Relaxed point defects in MgBeSn2P4 (I-4)

Each is one defect in a periodic cell, named by the atoms that it adds and removes. Nearby atoms may have rearranged, and its site needn't be the most stable one. Unless it was free, the lattice is the bulk crystal's, which may come from another functional.

Ag in place of one Be atom (AgBe5Mg6P24Sn12, charge +1), relaxed in r2SCAN:
48
Lattice="2.8059 -8.4177 -5.6696 2.8059 8.4177 -5.6696 8.4177 -2.8059 5.6696" pbc="T T T"
Be 5.624 -2.833 -8.518
Sn 8.384 -0.006 -8.476
P 4.356 -4.08 -7.218
P 6.868 -1.564 -7.191
P 4.252 1.355 -7.107
Sn 5.638 -5.594 -5.695
Mg 8.42 -2.818 -5.66
Mg 2.884 -2.716 -5.747
Sn 11.156 0.007 -5.718
Mg 2.809 2.806 -5.65
Sn 5.614 -0.067 -5.603
Mg 8.421 2.807 -5.622
Sn 5.636 5.672 -5.58
P 4.104 -7.048 -4.358
P 12.747 -4.389 -4.141
P 7.134 -4.337 -4.122
P 4.084 -1.299 -4.076
P 9.695 -1.275 -4.141
P 7.16 1.26 -4.14
P 4.097 4.334 -4.145
Ag 2.794 -5.606 -2.856
Be 8.387 -5.633 -2.848
Sn 11.181 -2.878 -2.843
Sn 5.676 -2.752 -2.773
Be 2.825 0.018 -2.816
Be 8.46 0.01 -2.85
Sn 5.637 2.802 -2.838
Be 8.404 5.611 -2.801
P 7.083 -6.844 -1.552
P 9.648 -9.932 -1.546
P 9.622 -4.378 -1.533
P 1.574 -1.272 -1.529
P 7.213 -1.207 -1.503
P 4.107 1.267 -1.53
P 9.721 1.266 -1.543
P 7.152 4.338 -1.516
P 4.156 -4.197 -1.423
Mg 11.106 5.516 -0.082
Sn 8.429 -2.792 0.013
Mg 5.626 0.007 0.009
Sn 8.415 2.776 -0.008
P 9.888 -7 1.311
P 6.862 -4.039 1.535
P 6.874 1.535 1.534
P 4.368 -1.491 1.58
P 9.967 -1.543 1.553
Sn 8.421 -5.587 2.839
Sn 8.412 -0.001 2.83

Ag in place of one Be atom (AgBe5Mg6P24Sn12, charge +3), loosely relaxed in r2SCAN:
48
Lattice="2.8059 -8.4177 -5.6696 2.8059 8.4177 -5.6696 8.4177 -2.8059 5.6696" pbc="T T T"
P 5.984 1.331 -9.015
Be 5.654 -2.892 -8.564
Sn 8.232 -0.008 -8.301
P 4.498 1.196 -7.368
P 4.264 -4.06 -7.293
P 6.888 -1.768 -7.118
Sn 5.844 -5.364 -5.981
Sn 11.116 -0.067 -5.766
Mg 2.98 2.786 -5.839
Mg 8.476 -2.977 -5.612
Mg 13.924 -2.751 -5.632
Sn 5.669 -0.215 -5.597
Mg 8.555 2.759 -5.502
P 12.789 -4.446 -4.177
P 9.691 -1.35 -4.152
P 7.185 1.18 -4.174
P 4.121 4.295 -4.209
P 7.045 -4.459 -4.055
P 4.042 -1.316 -4.085
Be 8.407 -5.738 -2.864
Sn 11.146 -3.008 -2.918
Be 2.799 0.038 -2.866
Be 8.499 -0.017 -2.874
Sn 5.713 2.799 -2.924
Ag 2.908 -4.743 -2.848
Sn 5.717 -2.673 -2.778
P 9.701 -9.93 -1.567
P 9.586 -4.423 -1.552
P 9.793 1.239 -1.607
P 4.124 1.271 -1.602
P 7.198 4.306 -1.55
P 7.074 -6.865 -1.541
P 7.246 -1.155 -1.508
P 1.543 -1.135 -1.471
P 4.413 -4.083 -1.197
Mg 11.249 -5.552 -0.071
Sn 8.473 2.716 -0.092
Sn 8.425 -2.793 -0.025
Mg 5.601 0.024 -0.001
Sn 2.795 -2.657 0.086
P 9.687 -6.931 1.253
P 10.062 -1.535 1.405
P 6.926 1.528 1.479
P 6.847 -3.934 1.56
P 4.258 -1.357 1.617
Sn 8.445 -0.059 2.709
Sn 8.38 -5.449 2.868
Be 5.567 -2.715 2.864

Ag in place of one Be atom (AgBe5Mg6P24Sn12, charge -3), loosely relaxed in r2SCAN:
48
Lattice="2.8059 -8.4177 -5.6696 2.8059 8.4177 -5.6696 8.4177 -2.8059 5.6696" pbc="T T T"
Sn 8.382 -0.032 -8.527
Ag 5.557 2.757 -8.457
Be 5.587 -2.847 -8.448
P 4.325 -4.101 -7.154
P 6.875 -1.607 -7.204
P 4.156 1.307 -7.033
Sn 5.674 -5.679 -5.722
Mg 8.434 -2.83 -5.675
Sn 11.067 0.065 -5.688
Mg 2.803 2.808 -5.652
Sn 5.636 -0.085 -5.642
Mg 8.433 2.78 -5.61
P 4.145 -7.025 -4.306
P 12.921 -4.502 -4.177
P 9.523 -1.168 -4.173
P 7.34 1.059 -4.202
P 3.902 4.506 -4.207
P 7.127 -4.339 -4.143
P 4.088 -1.323 -4.103
Sn 5.682 2.832 -3.139
Sn 11.202 -2.861 -3.049
Be 8.389 -5.608 -2.853
Be 2.85 0.026 -2.851
Sn 5.616 -2.812 -2.752
Be 8.43 -0.032 -2.768
Be 8.391 5.619 -2.789
P 7.07 -6.839 -1.605
P 9.652 -4.351 -1.571
P 1.544 -1.232 -1.597
P 4.173 1.306 -1.62
P 9.613 -9.931 -1.472
P 7.171 -1.256 -1.472
P 9.697 1.239 -1.534
P 7.155 4.323 -1.507
P 4.142 -4.243 -1.332
Mg 11.188 5.536 -0.06
Mg 11.195 -5.557 -0.042
Sn 8.442 -2.838 0.005
Sn 2.751 -2.713 0.04
Mg 5.594 0.031 -0.013
Sn 8.458 2.797 -0.007
P 9.811 -7.032 1.382
P 6.878 1.549 1.526
P 6.847 -4.04 1.565
P 4.36 -1.516 1.558
P 9.941 -1.521 1.553
Sn 8.388 -5.596 2.816
Sn 8.379 -0.009 2.872

Ag in place of one Be atom (AgBe5Mg6P24Sn12, charge +2, atomic moments summing to 1.7 μB), relaxed in r2SCAN:
48
Lattice="2.8059 -8.4177 -5.6696 2.8059 8.4177 -5.6696 8.4177 -2.8059 5.6696" pbc="T T T"
Be 5.617 -2.826 -8.512
Sn 8.446 -0.047 -8.474
Ag 5.596 2.791 -8.489
P 4.356 -4.082 -7.212
P 6.864 -1.552 -7.207
P 4.17 1.383 -7.079
Sn 5.682 -5.59 -5.723
Mg 2.868 -2.782 -5.707
Mg 8.411 -2.814 -5.685
Sn 11.163 -0.021 -5.711
Sn 5.623 -0.062 -5.625
Mg 8.453 2.752 -5.619
Sn 5.598 5.672 -5.614
P 4.201 -7.008 -4.275
P 12.764 -4.367 -4.143
P 7.166 -4.343 -4.127
P 4.068 -1.298 -4.1
P 9.678 -1.282 -4.14
P 7.155 1.244 -4.144
P 4.094 4.344 -4.136
Be 8.407 -5.637 -2.854
Sn 11.148 -2.907 -2.88
Be 8.431 -0.008 -2.856
Sn 5.649 2.808 -2.852
Sn 5.684 -2.755 -2.836
Be 2.828 0.019 -2.833
Sn 11.162 2.876 -2.795
Be 8.403 5.624 -2.813
P 7.125 -6.866 -1.557
P 4.121 1.267 -1.557
P 9.676 -9.944 -1.549
P 9.634 -4.397 -1.504
P 1.557 -1.245 -1.534
P 7.197 -1.227 -1.508
P 9.675 1.273 -1.54
P 7.15 4.353 -1.531
P 4.203 -4.216 -1.407
Sn 8.421 -2.796 0.009
Mg 5.63 0.018 -0.008
Mg 11.17 0.068 0.044
Sn 8.403 2.806 -0.007
Mg 11.152 5.575 -0.041
P 9.807 -7.009 1.422
P 6.843 -4.03 1.524
P 9.971 -1.553 1.538
P 4.389 -1.517 1.531
P 6.888 1.538 1.528
Sn 8.422 0.005 2.824

Ag in place of one Be atom (AgBe15Mg16P64Sn32, charge -1), relaxed in r2SCAN:
128
Lattice="11.2236 11.2236 0 -11.2236 11.2236 0 0 11.2236 11.3392" pbc="T T T"
Sn -8.421 8.423 0
Sn -2.809 8.406 0
Sn 2.805 8.408 0.004
Mg -5.608 11.224 0
Mg 5.614 11.235 0.004
Sn 2.806 14.025 -0.001
Mg -5.611 16.828 0.002
Mg 0.001 16.841 -0.001
Sn -2.812 19.633 0.001
P -1.389 4.217 1.401
P -9.843 12.623 1.412
P 1.271 7.15 1.543
P -4.384 7.18 1.53
P -6.851 9.664 1.517
P -1.272 9.69 1.518
P 4.346 9.69 1.519
P -4.353 12.762 1.536
P 1.261 12.759 1.533
P 6.872 12.752 1.544
P -6.882 15.312 1.532
P -1.272 15.302 1.519
P 4.345 15.303 1.52
P -4.357 18.37 1.532
P 1.262 18.374 1.532
P -1.287 20.911 1.527
Sn -2.84 5.644 2.809
Be -5.615 8.43 2.834
Be -0.004 8.426 2.833
Be 5.605 8.424 2.835
Sn -8.387 11.196 2.813
Sn -2.811 11.222 2.841
Sn 2.807 11.223 2.841
Be -5.62 14.043 2.838
Be -0.003 14.04 2.835
Be 5.612 14.038 2.836
Sn -2.812 16.837 2.841
Sn 2.806 16.839 2.839
Be -0.004 19.654 2.831
Ag -0.016 25.241 2.843
Sn -8.39 16.872 2.873
Sn -2.846 22.407 2.872
P -1.272 7.152 4.134
P 1.272 9.676 4.149
P -6.878 12.755 4.14
P -1.269 12.766 4.147
P 4.347 12.763 4.148
P 1.272 15.291 4.149
P 6.879 15.305 4.139
P -1.268 18.378 4.145
P 4.343 18.381 4.147
P 1.276 20.9 4.138
P -4.341 9.675 4.151
P -4.346 15.295 4.153
P -6.85 18.407 4.154
P -4.376 20.865 4.155
P -9.821 15.412 4.264
P -1.415 23.859 4.277
Sn 0.031 5.655 5.683
Mg -2.793 8.419 5.667
Sn -0.002 11.217 5.673
Mg -2.809 14.033 5.674
Mg 2.812 14.034 5.675
Mg 8.394 14.061 5.693
Sn -5.621 16.833 5.677
Sn -0.002 16.831 5.673
Sn 5.609 16.831 5.668
Mg -8.408 19.648 5.677
Mg -2.808 19.643 5.674
Mg 2.798 19.645 5.669
Sn -5.602 22.444 5.671
Sn -0.028 22.391 5.687
Sn 5.608 22.44 5.668
Mg 2.832 25.242 5.693
P -1.549 9.958 7.209
P -4.082 12.495 7.191
P 1.53 12.505 7.195
P -7.169 15.574 7.209
P -1.543 15.561 7.207
P 4.073 15.566 7.206
P -9.688 18.149 7.223
P -4.078 18.111 7.191
P 1.539 18.104 7.197
P 7.148 18.111 7.185
P -1.543 21.139 7.235
P -7.15 21.186 7.203
P 4.066 21.173 7.202
P -4.058 23.716 7.188
P 1.523 23.7 7.178
P -1.528 26.814 7.192
Be -2.812 11.241 8.509
Be 2.812 11.243 8.5
Sn -0.006 14.032 8.534
Be -2.819 16.841 8.498
Be 2.804 16.837 8.509
Be 8.421 16.849 8.499
Be -8.427 16.857 8.512
Sn -5.614 19.646 8.512
Sn -0.006 19.621 8.532
Sn 5.608 19.638 8.51
Be -2.8 22.45 8.508
Be 2.795 22.453 8.5
Sn -5.593 25.247 8.491
Sn 0 25.255 8.486
Sn 5.59 25.257 8.491
Sn -0.001 30.884 8.529
P -1.562 12.503 9.835
P -4.114 15.572 9.783
P 1.557 15.554 9.827
P -7.152 18.104 9.821
P -1.543 18.083 9.818
P 4.078 18.094 9.821
P -9.681 21.197 9.814
P -4.069 21.183 9.816
P 1.54 21.174 9.816
P 7.145 21.182 9.816
P -7.111 23.711 9.79
P -1.527 23.713 9.814
P 4.072 23.705 9.812
P -4.07 26.796 9.807
P 1.533 26.79 9.813
P -1.537 29.324 9.817
Mg -5.613 16.847 11.338
Mg 0.023 16.863 11.32
Mg 0.004 22.447 11.338
Mg 11.202 22.424 11.32
Sn -8.375 25.221 11.328
Sn -2.811 25.247 11.335
Sn 8.364 25.285 11.328

Ag in place of one Be atom (AgBe15Mg16P64Sn32, atomic moments summing to 0.6 μB), relaxed in r2SCAN:
128
Lattice="11.2236 11.2236 0 -11.2236 11.2236 0 0 11.2236 11.3392" pbc="T T T"
Sn -2.814 8.402 0.009
Mg -5.601 11.22 0.001
Mg 0.003 11.227 0.001
Mg 5.617 11.239 0.002
Sn 2.797 14.021 0.003
Sn 8.378 14.034 0.011
Mg -0.003 16.837 0.001
Mg 5.604 16.836 0.005
Sn -2.813 19.632 0.007
Sn 2.805 19.626 0
P -1.383 4.26 1.428
P -9.815 12.625 1.424
P -4.394 7.177 1.53
P 1.274 7.175 1.536
P -6.839 9.644 1.505
P -1.275 9.693 1.516
P 4.353 9.697 1.518
P -4.355 12.763 1.535
P 1.26 12.756 1.54
P -6.872 15.313 1.524
P -1.271 15.297 1.52
P 4.34 15.294 1.522
P -4.356 18.369 1.535
P 1.26 18.365 1.533
P -1.28 20.903 1.53
P 6.872 12.75 1.559
Sn 2.858 5.68 2.832
Be -0.004 8.442 2.837
Be 5.606 8.425 2.834
Sn -8.37 11.156 2.813
Sn -2.814 11.224 2.839
Sn 2.81 11.223 2.841
Be -5.618 14.043 2.837
Be -0.005 14.038 2.839
Be 5.606 14.037 2.844
Sn -2.809 16.834 2.837
Sn 2.804 16.832 2.84
Sn 8.355 16.892 2.846
Be -0.004 19.64 2.835
Be 5.608 19.647 2.845
Ag -0.008 25.226 2.835
Sn -2.854 22.381 2.867
P -1.284 7.182 4.142
P -6.883 12.749 4.129
P -1.271 12.761 4.149
P -1.269 18.369 4.149
P 4.338 18.378 4.15
P 1.276 20.889 4.141
P -4.345 9.679 4.152
P 1.271 9.684 4.152
P 4.347 12.759 4.156
P -4.342 15.29 4.151
P 1.271 15.287 4.152
P 6.872 15.301 4.152
P -9.851 15.461 4.225
P -6.851 18.417 4.159
P -4.378 20.852 4.164
P -1.429 23.847 4.276
Sn -0.005 5.681 5.702
Mg -2.808 8.437 5.685
Mg 2.81 8.432 5.679
Sn -0.002 11.219 5.679
Mg -2.805 14.031 5.675
Mg 2.81 14.032 5.678
Mg 8.386 14.052 5.701
Sn -5.619 16.829 5.667
Sn -0.006 16.821 5.678
Sn 5.602 16.833 5.675
Mg -2.809 19.625 5.682
Mg 2.798 19.637 5.677
Sn -5.605 22.434 5.676
Sn -0.036 22.37 5.689
Sn 5.602 22.438 5.671
Mg 2.801 25.207 5.661
P -1.55 9.968 7.219
P -4.084 12.497 7.189
P 1.538 12.495 7.195
P -7.184 15.566 7.183
P -1.545 15.555 7.214
P 4.075 15.561 7.209
P -9.686 18.149 7.223
P -4.08 18.091 7.199
P 1.538 18.093 7.197
P 7.147 18.111 7.189
P -1.552 21.127 7.241
P -7.151 21.178 7.209
P 4.06 21.176 7.205
P -4.063 23.706 7.192
P 1.508 23.699 7.173
P -1.537 26.808 7.199
Be -2.816 11.245 8.518
Be 2.814 11.235 8.506
Sn 0.002 14.025 8.521
Be -2.816 16.828 8.511
Be 2.809 16.834 8.509
Be 8.419 16.851 8.505
Sn -5.612 19.636 8.51
Sn -0.004 19.612 8.525
Sn 5.609 19.641 8.506
Sn 11.218 19.662 8.528
Be -2.803 22.444 8.512
Be 2.787 22.453 8.498
Sn -5.59 25.243 8.492
Sn 5.583 25.243 8.492
Sn -0.006 25.252 8.495
Be 2.791 28.068 8.505
P -1.546 12.503 9.839
P 1.56 15.547 9.822
P -4.109 15.563 9.8
P -7.151 18.088 9.811
P -1.545 18.079 9.828
P 4.078 18.098 9.818
P -9.677 21.186 9.82
P -4.069 21.173 9.817
P 1.532 21.177 9.812
P 7.146 21.182 9.819
P -7.102 23.703 9.787
P -1.533 23.709 9.815
P 4.062 23.702 9.813
P -4.068 26.794 9.808
P 1.529 26.789 9.813
P -1.538 29.327 9.819
Mg 0.056 16.874 11.315
Sn 2.816 19.649 11.336
Sn -8.357 25.221 11.317
Sn -2.81 25.245 11.337
Mg -5.604 28.059 11.334
Mg -0.013 33.64 11.329
